Relaxed point defects in As2TeSe2 (C2/m)

Each is one defect in a periodic cell, named by the atoms that it adds and removes. Nearby atoms may have rearranged, and its site needn't be the most stable one. Unless it was free, the lattice is the bulk crystal's, which may come from another functional.

One As vacancy (As23Se24Te12, net moment 1 μB), relaxed in r2SCAN+rVV10:
59
Lattice="0 11.5251 0 -6.3454 -5.7626 -9.4821 -1.6363 11.5251 18.9442" pbc="T T T"
Te -6.356 -3.745 -6.994
Te -6.237 0.087 -6.769
Te -5.423 5.504 -5.687
As -5.139 -1.949 -5.387
As -5.001 1.875 -5.267
Se -3.614 0.005 -3.094
Se -3.591 7.661 -3.07
Se -3.583 3.841 -3.047
As -2.861 1.946 -1.265
As -2.859 5.813 -1.264
As -2.856 9.598 -1.26
Se -5.19 1.929 -0.297
Se -5.195 5.778 -0.294
Se -5.199 9.603 -0.288
Se -2.03 3.848 0.372
Se -2.016 7.718 0.376
Se -2.025 11.486 0.387
As -4.36 3.855 1.332
As -4.362 7.703 1.338
As -4.345 11.528 1.327
Te -7.056 3.85 2.669
Te -7.04 7.682 2.664
Te -7.072 11.525 2.668
Se -3.643 5.762 3.17
Se -3.655 9.612 3.161
Se -3.663 13.445 3.176
As -5.86 5.762 4.137
As -5.873 9.612 4.126
As -5.884 13.447 4.13
As -2.201 3.845 5.416
As -2.154 7.689 5.41
As -2.129 11.544 5.444
Se -4.379 7.674 6.364
Se -4.371 11.522 6.356
Se -4.426 15.373 6.379
Te -0.999 5.763 6.873
Te -0.988 9.602 6.921
Te -1 13.481 6.904
As -3.735 5.819 8.164
As -3.639 9.636 8.234
As -3.745 13.421 8.188
Se -6.039 5.819 9.112
Se -6.055 13.365 9.116
Se -6.035 9.6 9.153
Se -2.884 7.705 9.846
Se -2.874 11.53 9.837
Se -2.954 15.355 9.885
As -5.258 7.753 10.732
As -5.254 11.564 10.78
As -5.178 15.426 10.846
Se -4.499 13.447 12.62
Se -4.58 17.211 12.641
Se -4.547 9.585 12.65
As -3.046 11.529 14.857
As -3.027 15.368 14.874
As -3.033 19.204 14.873
Te -1.822 13.443 16.304
Te -1.82 17.282 16.322
Te -1.833 21.133 16.312
